Relaxed structures from a DFT study of P at the coincidence interface of Ru(0001) with O-terminated α-quartz SiO2(0001)

They can include metastable forms and reference structures, such as a clean host or a free molecule. Learned potentials proposed many of the starting structures, and made any amorphous part.

A periodic cell (O48PRu90Si20), relaxed in r2SCAN with the first 25 atoms held:
159
Lattice="9.4652 2.342 0 -6.7608 7.0261 0 0.3336 -0.0335 25.4261" pbc="T T T"
Si 2.09 1.326 21.896
Si 6.592 3.058 21.914
Si 3.557 6.033 21.892
Si -1.089 5.077 21.99
O 6.552 4.449 22.728
O 3.452 4.636 22.679
O 1.813 2.608 22.83
O -4.709 7.048 22.891
O 6.249 1.89 23.028
O -1.665 6.231 23.013
O 3.222 7.204 22.991
O -0.812 3.856 23.058
Ru -3.401 7.061 24.588
Ru -0.599 7.055 24.646
Ru 7.449 2.318 24.739
Ru -0.624 2.4 24.715
Ru 2.076 2.408 24.726
Ru 4.856 2.367 24.683
Ru -1.95 4.682 24.677
Ru 0.694 4.678 24.705
Ru 3.458 4.68 24.659
Ru 6.185 4.686 24.655
Ru 2.101 7.044 24.679
Ru -5.979 7.071 24.673
Ru 4.692 7.06 24.674
Ru 1.765 0.829 1.288
Ru -2.32 3.175 1.3
Ru 0.402 3.172 1.324
Ru 3.117 3.177 1.304
Ru 5.807 3.201 1.313
Ru 8.522 3.174 1.297
Ru -3.661 5.534 1.265
Ru -0.961 5.538 1.287
Ru 1.752 5.516 1.28
Ru 4.463 5.521 1.278
Ru -2.301 7.855 1.278
Ru 0.4 7.86 1.329
Ru 3.087 7.868 1.31
Ru -0.954 2.394 3.445
Ru 1.764 2.395 3.432
Ru 4.454 2.396 3.43
Ru 7.17 2.407 3.442
Ru -2.316 4.743 3.417
Ru 0.409 4.746 3.425
Ru 3.109 4.738 3.435
Ru 5.799 4.747 3.45
Ru -6.356 7.088 3.437
Ru -3.649 7.081 3.431
Ru -0.953 7.081 3.433
Ru 1.754 7.074 3.433
Ru 4.464 7.079 3.425
Ru 1.764 0.828 5.58
Ru -2.3 3.176 5.568
Ru 0.41 3.175 5.569
Ru 3.113 3.175 5.579
Ru 5.811 3.172 5.58
Ru 8.522 3.17 5.578
Ru -3.656 5.519 5.578
Ru -0.947 5.52 5.569
Ru 1.754 5.515 5.575
Ru 4.46 5.521 5.573
Ru -2.301 7.854 5.566
Ru 0.404 7.852 5.566
Ru 3.11 7.859 5.582
Ru -0.941 2.381 7.69
Ru 1.761 2.383 7.709
Ru 4.457 2.377 7.7
Ru 7.179 2.383 7.692
Ru -2.297 4.741 7.689
Ru 0.394 4.732 7.714
Ru 3.112 4.724 7.7
Ru 5.811 4.725 7.713
Ru -6.341 7.08 7.716
Ru -3.639 7.068 7.728
Ru -0.953 7.076 7.722
Ru 1.754 7.075 7.713
Ru 4.477 7.072 7.708
Ru 0.396 3.141 9.822
Ru 5.817 3.127 9.828
Ru -2.283 3.162 9.793
Ru 8.522 3.173 9.835
Ru 1.774 5.509 9.824
Ru 4.441 5.502 9.838
Ru 3.125 7.826 9.818
Ru 1.805 0.808 9.876
Ru 3.126 3.177 9.852
Ru -3.642 5.507 9.882
Ru -0.962 5.521 9.866
Ru -2.297 7.84 9.889
Ru 0.384 7.844 9.857
P 5.751 4.66 11.676
Ru 0.474 4.689 11.807
Ru -6.38 7 11.82
Ru -0.928 2.369 11.894
Ru 1.722 2.406 11.867
Ru 7.26 2.396 11.906
Ru 4.449 2.49 11.941
Ru -2.306 4.621 11.899
Ru 3.034 4.712 11.921
Ru 1.711 7.073 11.854
Ru 4.461 7.104 11.914
Ru -0.854 7.003 12.009
Ru -3.701 6.978 12.051
O -2.222 7.912 13.408
O 1.304 4.428 13.649
O 0.495 6.913 13.63
O 2.178 9.113 13.605
O -4.549 5.847 13.705
O -0.906 2.279 13.845
O 3.789 3.245 13.753
O -2.446 4.343 13.802
Si -0.335 0.997 14.636
Si 4.462 2.07 14.626
Si 0.914 5.676 14.628
Si -3.659 4.885 14.7
O 1.194 1.283 15.102
O 5.939 2.495 15.103
O 4.808 6.101 15.327
O 2.181 6.181 15.478
O -0.281 5.288 15.62
O 3.631 1.582 15.903
O 8.365 2.914 15.995
O -2.917 5.596 15.959
Si 3.538 6.094 16.335
Si 2.092 1.518 16.421
Si 6.866 2.54 16.434
Si -1.517 5.088 16.622
O -1.613 3.535 17.065
O 0.021 8.114 17.122
O 1.712 2.895 17.175
O 3.513 4.754 17.232
O 3.617 7.34 17.343
O 6.432 3.676 17.498
O -4.807 7.382 17.502
O -1.314 5.988 17.94
Si -2.241 2.565 18.197
Si 2.449 3.952 18.151
Si -5.436 6.175 18.349
Si -0.724 7.418 18.374
O 1.298 4.894 18.794
O 4.827 1.304 18.888
O 6.121 5.709 19.048
O 2.674 8.985 19.1
O -1.068 2.033 19.178
O 3.233 3.284 19.384
O -4.312 5.746 19.432
O 0.348 7.208 19.563
Si -0.411 0.852 20.07
Si 4.277 2.263 20.054
Si 1.152 5.902 20.055
Si -3.556 4.517 20.152
O 2.63 6.236 20.583
O 0.962 1.344 20.742
O 5.501 3.062 20.725
O -2.118 4.916 20.773
O 3.538 1.378 21.182
O 8.035 2.751 21.245
O 0.357 5.323 21.334
O 5.052 6.32 21.386

A periodic cell (O48PRu90Si20), relaxed in r2SCAN with the first 25 atoms held:
159
Lattice="9.4652 2.342 0 -6.7608 7.0261 0 0.3336 -0.0335 25.4261" pbc="T T T"
Si 2.09 1.326 21.896
Si 6.592 3.058 21.914
Si 3.557 6.033 21.892
Si -1.089 5.077 21.99
O 6.552 4.449 22.728
O 3.452 4.636 22.679
O 1.813 2.608 22.83
O -4.709 7.048 22.891
O 6.249 1.89 23.028
O -1.665 6.231 23.013
O 3.222 7.204 22.991
O -0.812 3.856 23.058
Ru -3.401 7.061 24.588
Ru -0.599 7.055 24.646
Ru 7.449 2.318 24.739
Ru -0.624 2.4 24.715
Ru 2.076 2.408 24.726
Ru 4.856 2.367 24.683
Ru -1.95 4.682 24.677
Ru 0.694 4.678 24.705
Ru 3.458 4.68 24.659
Ru 6.185 4.686 24.655
Ru 2.101 7.044 24.679
Ru -5.979 7.071 24.673
Ru 4.692 7.06 24.674
Ru 1.761 0.833 1.289
Ru -2.319 3.179 1.298
Ru 0.399 3.175 1.321
Ru 3.114 3.179 1.304
Ru 5.805 3.202 1.317
Ru 8.52 3.177 1.294
Ru -3.663 5.539 1.263
Ru -0.963 5.541 1.286
Ru 1.751 5.52 1.28
Ru 4.459 5.525 1.281
Ru -2.303 7.858 1.278
Ru 0.397 7.863 1.327
Ru 3.085 7.871 1.311
Ru 1.757 2.4 3.429
Ru 4.449 2.403 3.433
Ru 7.162 2.414 3.442
Ru 3.102 4.746 3.435
Ru -2.317 4.75 3.418
Ru 0.4 4.753 3.421
Ru 5.796 4.754 3.427
Ru -6.361 7.098 3.43
Ru -3.655 7.09 3.43
Ru -0.959 7.09 3.433
Ru 1.746 7.081 3.432
Ru 4.458 7.087 3.423
Ru -0.959 2.403 3.46
Ru 1.755 0.842 5.589
Ru -2.314 3.188 5.567
Ru 0.399 3.19 5.572
Ru 3.105 3.188 5.569
Ru 5.8 3.186 5.595
Ru 8.511 3.181 5.567
Ru -3.664 5.531 5.566
Ru -0.958 5.529 5.583
Ru 1.75 5.527 5.57
Ru 4.449 5.533 5.569
Ru -2.308 7.87 5.577
Ru 0.392 7.866 5.566
Ru 3.101 7.866 5.577
Ru 0.412 0.068 7.692
Ru -0.958 2.406 7.698
Ru 1.75 2.397 7.699
Ru 4.458 2.397 7.733
Ru 7.151 2.407 7.705
Ru -2.303 4.748 7.702
Ru 3.107 4.748 7.718
Ru 5.789 4.736 7.699
Ru 0.384 4.755 7.699
Ru -3.65 7.093 7.724
Ru -0.969 7.095 7.72
Ru 1.74 7.096 7.71
Ru 4.457 7.082 7.714
Ru -2.298 3.153 9.784
Ru 0.366 3.155 9.784
Ru 3.111 3.199 9.843
Ru 8.508 3.219 9.778
Ru 1.768 5.52 9.816
Ru 0.372 7.87 9.845
Ru 3.093 7.857 9.8
Ru 1.79 0.824 9.866
Ru 5.795 3.168 9.888
Ru -3.649 5.536 9.852
Ru -0.969 5.55 9.869
Ru 4.436 5.526 9.851
Ru -2.314 7.856 9.907
Ru 0.365 0.045 11.809
Ru 0.415 4.718 11.828
Ru 1.696 7.094 11.83
Ru 4.431 7.165 11.846
Ru 1.687 2.387 11.869
Ru 4.399 2.511 11.944
Ru 7.295 2.541 11.894
Ru -2.237 4.531 11.893
Ru 3.043 4.726 11.925
Ru 5.774 4.785 11.894
Ru -3.698 6.96 12.044
Ru -0.831 7.08 12.01
P -0.728 2.577 12.296
O -2.216 7.941 13.386
O 8.868 2.227 13.601
O -3.079 3.556 13.591
O 1.568 4.589 13.584
O -4.545 5.72 13.702
O 0.493 6.966 13.652
O 3.847 3.263 13.8
O -0.729 2.448 13.929
Si 4.49 2.058 14.642
Si -3.728 4.639 14.619
Si 1.072 5.77 14.6
Si -0.292 1.041 14.68
O 1.246 1.269 15.095
O 5.956 2.503 15.14
O -2.554 5.389 15.438
O 2.276 6.419 15.448
O 0.026 5.122 15.639
O 4.845 6.163 15.682
O 3.673 1.496 15.912
O 8.367 3.032 16.021
Si 2.148 1.31 16.436
Si 6.878 2.597 16.465
Si -1.354 5.008 16.455
Si 3.455 6.057 16.481
O -1.536 3.515 17.041
O 3.249 4.568 17.061
O 0.083 8.172 17.148
O -4.778 6.96 17.24
O 1.712 2.521 17.413
O 6.425 3.729 17.526
O -1.363 6.04 17.693
O 3.44 7.065 17.731
Si -2.243 2.631 18.202
Si 2.384 3.78 18.176
Si -0.723 7.384 18.303
Si -5.492 6.085 18.397
O 1.244 4.716 18.847
O 4.831 1.236 18.891
O 6.107 5.845 18.965
O 2.663 9.133 19.02
O -1.126 2.128 19.258
O 3.328 3.303 19.38
O -4.369 5.824 19.536
O 0.34 7.076 19.472
Si 1.155 5.813 20.044
Si -0.424 0.923 20.079
Si 4.309 2.226 20.051
Si -3.569 4.564 20.16
O 2.621 6.201 20.574
O 0.964 1.383 20.739
O 5.536 3.03 20.702
O -2.118 4.939 20.764
O 3.539 1.37 21.177
O 8.047 2.756 21.249
O 0.362 5.311 21.352
O 5.054 6.294 21.368

A slab (O48PRu91Si20), relaxed in r2SCAN with the first 25 atoms held:
160
Lattice="9.4652 2.342 0 -6.7608 7.0261 0 0 0 37.14" pbc="T T F"
Si 2.09 1.326 15.209
Si 6.592 3.058 15.228
Si 3.557 6.033 15.206
Si -1.089 5.077 15.303
O 6.552 4.449 16.041
O 3.452 4.636 15.992
O 1.813 2.608 16.143
O -4.709 7.048 16.205
O 6.249 1.89 16.342
O -1.665 6.231 16.326
O 3.222 7.204 16.305
O -0.812 3.856 16.372
Ru -3.401 7.061 17.901
Ru -0.624 2.4 18.028
Ru 2.076 2.408 18.04
Ru 4.856 2.367 17.996
Ru -1.95 4.682 17.99
Ru 0.694 4.678 18.018
Ru 3.458 4.68 17.973
Ru 6.185 4.686 17.969
Ru 2.101 7.044 17.993
Ru -5.979 7.071 17.987
Ru -0.599 7.055 17.959
Ru 4.692 7.06 17.988
Ru 7.449 2.318 18.052
O -3.548 4.254 6.406
O 3.965 2.73 6.547
O 5.409 5.284 6.523
O 1.416 6.727 6.521
P 0.616 8.191 6.563
O 8.485 2.355 6.878
O 3.293 3.852 7.443
O -1.857 2.446 7.765
Si -3.062 3.586 7.89
Si -0.862 1.191 8.024
Si 1.164 6.412 8.144
O 0.204 7.774 8.138
Si 4.087 2.622 8.169
O 0.691 1.578 8.347
O -2.23 4.881 8.511
O 5.501 2.863 8.845
O 2.624 6.474 8.798
O 0.335 5.219 8.889
O 3.246 1.523 8.966
O 5.218 5.807 9.047
O 8.155 2.851 9.41
Si 1.741 1.415 9.578
Si -1.098 4.913 9.645
Si 3.79 5.937 9.776
Si 6.664 2.67 9.957
O -1.187 3.49 10.448
O 3.349 4.476 10.354
O -5.1 7.042 10.378
O 1.592 2.586 10.691
O -0.093 8.288 10.684
O -1.364 6.028 10.799
O 6.463 3.862 11.021
O 3.754 6.947 11.045
Si 2.394 3.759 11.45
Si -2.071 2.717 11.57
Si -5.493 6.09 11.624
Si -0.861 7.294 11.651
O 1.308 4.753 12.124
O -3.165 3.682 12.243
O -2.106 8.077 12.295
O 2.638 9.014 12.36
O -1.042 2.127 12.671
O 3.299 3.231 12.675
O -4.322 5.957 12.762
O 0.19 6.961 12.83
Si -0.408 0.84 13.403
Si 4.287 2.181 13.379
Si -3.566 4.683 13.423
Si 1.133 5.778 13.36
O 2.566 6.224 13.932
O 0.995 1.293 14.047
O 5.552 2.979 13.993
O -2.157 5.058 14.122
O 3.568 1.412 14.596
O 8.059 2.726 14.601
O 5.015 6.339 14.582
O 0.373 5.201 14.665
Ru -0.61 0.802 20.037
Ru 2.095 0.801 20.029
Ru -1.985 3.145 20.042
Ru 3.448 3.148 20.047
Ru -3.329 5.506 20.006
Ru -0.628 5.507 20.025
Ru 2.084 5.487 20.019
Ru 4.794 5.493 20.02
Ru -1.967 7.826 20.02
Ru 3.419 7.839 20.049
Ru 0.734 3.144 20.063
Ru 6.14 3.169 20.056
Ru 0.733 7.832 20.071
Ru -0.624 2.371 22.185
Ru 2.092 2.371 22.174
Ru 4.784 2.371 22.171
Ru 7.498 2.382 22.186
Ru -1.985 4.718 22.159
Ru 0.739 4.719 22.169
Ru 3.438 4.716 22.176
Ru 6.129 4.725 22.176
Ru 2.083 7.048 22.174
Ru -6.029 7.064 22.179
Ru -3.32 7.058 22.165
Ru -0.623 7.058 22.17
Ru 4.79 7.055 22.167
Ru -0.618 0.813 24.32
Ru 2.087 0.81 24.323
Ru -1.971 3.155 24.32
Ru 0.731 3.155 24.322
Ru 3.437 3.156 24.32
Ru 6.139 3.154 24.325
Ru -3.326 5.499 24.316
Ru -0.622 5.495 24.313
Ru 2.084 5.495 24.321
Ru 4.787 5.5 24.319
Ru -1.973 7.837 24.321
Ru 0.731 7.839 24.32
Ru 3.437 7.837 24.323
Ru -0.621 2.375 26.457
Ru 2.084 2.375 26.454
Ru 4.789 2.374 26.454
Ru 7.493 2.373 26.457
Ru -1.972 4.717 26.451
Ru 0.73 4.717 26.452
Ru 3.437 4.716 26.457
Ru 6.141 4.718 26.451
Ru -6.028 7.059 26.456
Ru -3.324 7.058 26.453
Ru -0.62 7.058 26.451
Ru 2.085 7.059 26.452
Ru 4.788 7.059 26.453
Ru -0.619 0.813 28.59
Ru 2.085 0.814 28.59
Ru -1.972 3.156 28.59
Ru 0.734 3.155 28.591
Ru 3.437 3.155 28.59
Ru 6.141 3.157 28.591
Ru -3.323 5.497 28.592
Ru -0.62 5.497 28.59
Ru 2.084 5.498 28.589
Ru 4.79 5.497 28.589
Ru -1.971 7.839 28.591
Ru 0.733 7.839 28.59
Ru 3.437 7.839 28.592
Ru -0.621 2.376 30.637
Ru 2.084 2.377 30.639
Ru 4.789 2.376 30.637
Ru 7.494 2.376 30.638
Ru -1.971 4.719 30.637
Ru 0.733 4.715 30.637
Ru 3.437 4.719 30.639
Ru 6.141 4.716 30.638
Ru -6.029 7.06 30.638
Ru -3.323 7.059 30.637
Ru -0.621 7.06 30.637
Ru 2.088 7.06 30.637
Ru 4.787 7.059 30.638

A slab (O48PRu91Si20), relaxed in r2SCAN with the first 25 atoms held:
160
Lattice="9.4652 2.342 0 -6.7608 7.0261 0 0 0 37.14" pbc="T T F"
Si 2.09 1.326 15.209
Si 6.592 3.058 15.228
Si 3.557 6.033 15.206
Si -1.089 5.077 15.303
O 6.552 4.449 16.041
O 3.452 4.636 15.992
O 1.813 2.608 16.143
O -4.709 7.048 16.205
O 6.249 1.89 16.342
O -1.665 6.231 16.326
O 3.222 7.204 16.305
O -0.812 3.856 16.372
Ru -3.401 7.061 17.901
Ru -0.624 2.4 18.028
Ru 2.076 2.408 18.04
Ru 4.856 2.367 17.996
Ru -1.95 4.682 17.99
Ru 0.694 4.678 18.018
Ru 3.458 4.68 17.973
Ru 6.185 4.686 17.969
Ru 2.101 7.044 17.993
Ru -5.979 7.071 17.987
Ru -0.599 7.055 17.959
Ru 4.692 7.06 17.988
Ru 7.449 2.318 18.052
O -1.142 1.389 6.535
P -1.431 3.032 6.491
O 3.709 2.599 6.59
O 0.546 5.974 6.658
O -2.932 3.247 6.99
O -4.528 5.477 7.177
O 0.105 7.266 7.453
O 3.198 3.734 7.589
O -0.629 3.123 7.948
Si -3.62 4.454 7.937
Si -0.418 1.477 8.024
Si 4.18 2.555 8.145
Si 0.971 6.116 8.228
O 1.123 1.222 8.37
O 5.684 2.865 8.556
O -2.363 5.169 8.715
O 2.461 6.424 8.682
O 8.239 2.935 9.107
O 5.037 5.96 9.116
O 3.578 1.499 9.198
O 0.259 5.227 9.348
Si 2.047 1.272 9.69
Si 6.779 2.647 9.719
Si 3.579 5.992 9.775
Si -1.266 4.94 9.851
O -0.067 8.165 10.301
O 3.224 4.522 10.363
O -1.396 3.484 10.542
O -4.822 6.941 10.535
O 1.639 2.487 10.702
O 6.536 3.677 10.938
O -1.477 6.031 11.045
O 3.479 7.002 11.037
Si 2.338 3.732 11.461
Si -0.754 7.374 11.545
Si -2.201 2.607 11.615
Si -5.501 6.047 11.685
O 4.87 1.243 12.235
O 1.229 4.659 12.196
O 6.099 5.804 12.326
O 2.652 9.092 12.335
O 0.4 7.075 12.646
O -1.139 2.111 12.728
O 3.299 3.258 12.666
O -4.38 5.811 12.843
Si 1.153 5.822 13.318
Si -0.428 0.852 13.426
Si 4.308 2.231 13.36
Si -3.579 4.561 13.477
O 2.615 6.196 13.895
O 5.516 3.056 14.037
O 0.96 1.321 14.078
O -2.132 4.936 14.098
O 3.545 1.385 14.51
O 8.047 2.678 14.607
O 0.338 5.388 14.652
O 5.054 6.313 14.712
Ru -0.61 0.801 20.037
Ru 2.095 0.801 20.029
Ru -1.986 3.145 20.042
Ru 3.448 3.147 20.047
Ru -3.328 5.505 20.005
Ru -0.628 5.506 20.025
Ru 2.084 5.487 20.019
Ru 4.794 5.493 20.021
Ru -1.967 7.826 20.02
Ru 3.419 7.838 20.048
Ru 0.734 3.144 20.063
Ru 6.14 3.169 20.056
Ru 0.732 7.832 20.07
Ru -0.624 2.371 22.185
Ru 2.091 2.371 22.174
Ru 4.784 2.37 22.171
Ru 7.498 2.381 22.186
Ru -1.985 4.718 22.159
Ru 0.738 4.719 22.169
Ru 3.438 4.716 22.176
Ru 6.129 4.725 22.176
Ru 2.083 7.048 22.174
Ru -6.029 7.064 22.179
Ru -3.32 7.057 22.165
Ru -0.624 7.057 22.17
Ru 4.79 7.055 22.168
Ru -0.618 0.813 24.32
Ru 2.087 0.81 24.324
Ru -1.971 3.155 24.32
Ru 0.731 3.155 24.322
Ru 3.437 3.156 24.319
Ru 6.139 3.154 24.325
Ru -3.326 5.498 24.317
Ru -0.623 5.495 24.313
Ru 2.084 5.495 24.321
Ru 4.787 5.499 24.319
Ru -1.973 7.837 24.321
Ru 0.731 7.838 24.32
Ru 3.437 7.837 24.323
Ru -0.621 2.375 26.457
Ru 2.084 2.375 26.454
Ru 4.789 2.374 26.454
Ru 7.493 2.373 26.457
Ru -1.972 4.717 26.451
Ru 0.73 4.716 26.452
Ru 3.437 4.716 26.457
Ru 6.141 4.717 26.451
Ru -6.028 7.059 26.455
Ru -3.324 7.058 26.453
Ru -0.62 7.057 26.451
Ru 2.085 7.059 26.452
Ru 4.788 7.059 26.453
Ru -0.619 0.812 28.59
Ru 2.085 0.813 28.59
Ru -1.972 3.155 28.59
Ru 0.733 3.155 28.591
Ru 3.436 3.154 28.59
Ru 6.141 3.156 28.591
Ru -3.323 5.497 28.591
Ru -0.62 5.497 28.59
Ru 2.084 5.498 28.589
Ru 4.79 5.497 28.589
Ru -1.971 7.838 28.591
Ru 0.733 7.839 28.59
Ru 3.437 7.839 28.592
Ru -0.621 2.376 30.637
Ru 2.084 2.377 30.638
Ru 4.789 2.376 30.637
Ru 7.493 2.375 30.638
Ru -1.971 4.719 30.637
Ru 0.733 4.714 30.637
Ru 3.437 4.718 30.639
Ru 6.141 4.716 30.637
Ru -6.029 7.06 30.638
Ru -3.324 7.059 30.637
Ru -0.621 7.06 30.637
Ru 2.087 7.06 30.637
Ru 4.787 7.059 30.638

A slab (O48Ru91Si20), relaxed in r2SCAN with the first 25 atoms held:
159
Lattice="9.4652 2.342 0 -6.7608 7.0261 0 0 0 37.14" pbc="T T F"
Si 2.09 1.326 15.209
Si 6.592 3.058 15.228
Si 3.557 6.033 15.206
Si -1.089 5.077 15.303
O 6.552 4.449 16.041
O 3.452 4.636 15.992
O 1.813 2.608 16.143
O -4.709 7.048 16.205
O 6.249 1.89 16.342
O -1.665 6.231 16.326
O 3.222 7.204 16.305
O -0.812 3.856 16.372
Ru -3.401 7.061 17.901
Ru -0.624 2.4 18.028
Ru 2.076 2.408 18.04
Ru 4.856 2.367 17.996
Ru -1.95 4.682 17.99
Ru 0.694 4.678 18.018
Ru 3.458 4.68 17.973
Ru 6.185 4.686 17.969
Ru 2.101 7.044 17.993
Ru -5.979 7.071 17.987
Ru -0.599 7.055 17.959
Ru 4.692 7.06 17.988
Ru 7.449 2.318 18.052
O -0.448 0.675 6.298
O 3.48 2.627 6.635
O 0.652 5.916 6.571
O -4.133 4.676 6.706
O 0.127 7.145 7.365
O -1.203 2.799 7.734
O 3.079 3.766 7.65
O 6.872 5.027 7.719
Si -0.509 1.22 7.758
Si -3.443 4.156 8.001
Si 3.998 2.519 8.177
Si 1.007 6.014 8.162
O 0.878 1.557 8.53
O 5.516 2.734 8.56
O -2.368 5.132 8.743
O 2.453 6.386 8.7
O 8.12 2.699 8.863
O 3.374 1.478 9.222
O 0.255 5.081 9.227
O 5.019 5.963 9.19
Si 6.723 2.561 9.613
Si 1.85 1.333 9.771
Si 3.548 5.94 9.808
Si -1.236 4.903 9.854
O -0.107 8.113 10.288
O 3.187 4.459 10.372
O -1.355 3.438 10.513
O -5.046 6.915 10.466
O 6.578 3.642 10.813
O 1.603 2.449 10.926
O -1.418 5.982 11.052
O 3.428 6.925 11.084
Si 2.33 3.742 11.546
Si -2.179 2.54 11.558
Si -0.783 7.371 11.553
Si -5.544 5.99 11.684
O 4.805 1.236 12.202
O 1.228 4.72 12.215
O 6.138 5.738 12.304
O 2.643 8.989 12.43
O -1.137 2.025 12.678
O 3.322 3.329 12.746
O -4.326 5.77 12.746
O 0.345 7.117 12.694
Si 1.137 5.873 13.342
Si -0.421 0.815 13.446
Si 4.306 2.227 13.363
Si -3.558 4.521 13.433
O 2.597 6.238 13.915
O 5.555 3.014 14.01
O 0.971 1.321 14.068
O -2.126 4.909 14.091
O 3.551 1.381 14.517
O 8.069 2.694 14.656
O 0.34 5.406 14.674
O 5.042 6.304 14.665
Ru -0.61 0.801 20.037
Ru 2.095 0.801 20.029
Ru -1.986 3.145 20.042
Ru 3.448 3.147 20.047
Ru -3.328 5.505 20.006
Ru -0.628 5.506 20.025
Ru 2.084 5.487 20.019
Ru 4.794 5.493 20.02
Ru -1.967 7.826 20.02
Ru 3.419 7.838 20.048
Ru 0.734 3.144 20.063
Ru 6.14 3.169 20.056
Ru 0.732 7.832 20.07
Ru -0.624 2.371 22.185
Ru 2.091 2.371 22.174
Ru 4.784 2.37 22.171
Ru 7.498 2.381 22.186
Ru -1.985 4.718 22.159
Ru 0.738 4.719 22.169
Ru 3.438 4.716 22.176
Ru 6.129 4.725 22.176
Ru 2.083 7.048 22.174
Ru -6.029 7.063 22.179
Ru -3.32 7.057 22.165
Ru -0.624 7.057 22.17
Ru 4.79 7.055 22.167
Ru -0.618 0.813 24.32
Ru 2.087 0.81 24.323
Ru -1.971 3.155 24.32
Ru 0.731 3.155 24.322
Ru 3.437 3.156 24.319
Ru 6.139 3.154 24.325
Ru -3.326 5.498 24.317
Ru -0.622 5.495 24.313
Ru 2.084 5.495 24.321
Ru 4.787 5.499 24.319
Ru -1.973 7.837 24.321
Ru 0.731 7.838 24.32
Ru 3.437 7.837 24.323
Ru -0.621 2.375 26.457
Ru 2.084 2.375 26.454
Ru 4.789 2.374 26.454
Ru 7.493 2.373 26.457
Ru -1.972 4.717 26.451
Ru 0.73 4.716 26.452
Ru 3.437 4.716 26.457
Ru 6.141 4.717 26.451
Ru -6.028 7.059 26.455
Ru -3.324 7.058 26.453
Ru -0.62 7.057 26.451
Ru 2.085 7.059 26.452
Ru 4.788 7.059 26.453
Ru -0.619 0.812 28.59
Ru 2.085 0.813 28.59
Ru -1.972 3.155 28.59
Ru 0.734 3.155 28.591
Ru 3.437 3.154 28.59
Ru 6.141 3.156 28.591
Ru -3.323 5.497 28.591
Ru -0.62 5.497 28.59
Ru 2.084 5.498 28.589
Ru 4.79 5.497 28.589
Ru -1.971 7.838 28.591
Ru 0.733 7.839 28.59
Ru 3.437 7.839 28.592
Ru -0.621 2.376 30.637
Ru 2.084 2.377 30.638
Ru 4.789 2.376 30.637
Ru 7.494 2.375 30.638
Ru -1.971 4.719 30.637
Ru 0.733 4.714 30.637
Ru 3.437 4.718 30.639
Ru 6.141 4.716 30.637
Ru -6.029 7.06 30.638
Ru -3.323 7.059 30.637
Ru -0.621 7.06 30.637
Ru 2.088 7.06 30.637
Ru 4.787 7.059 30.638
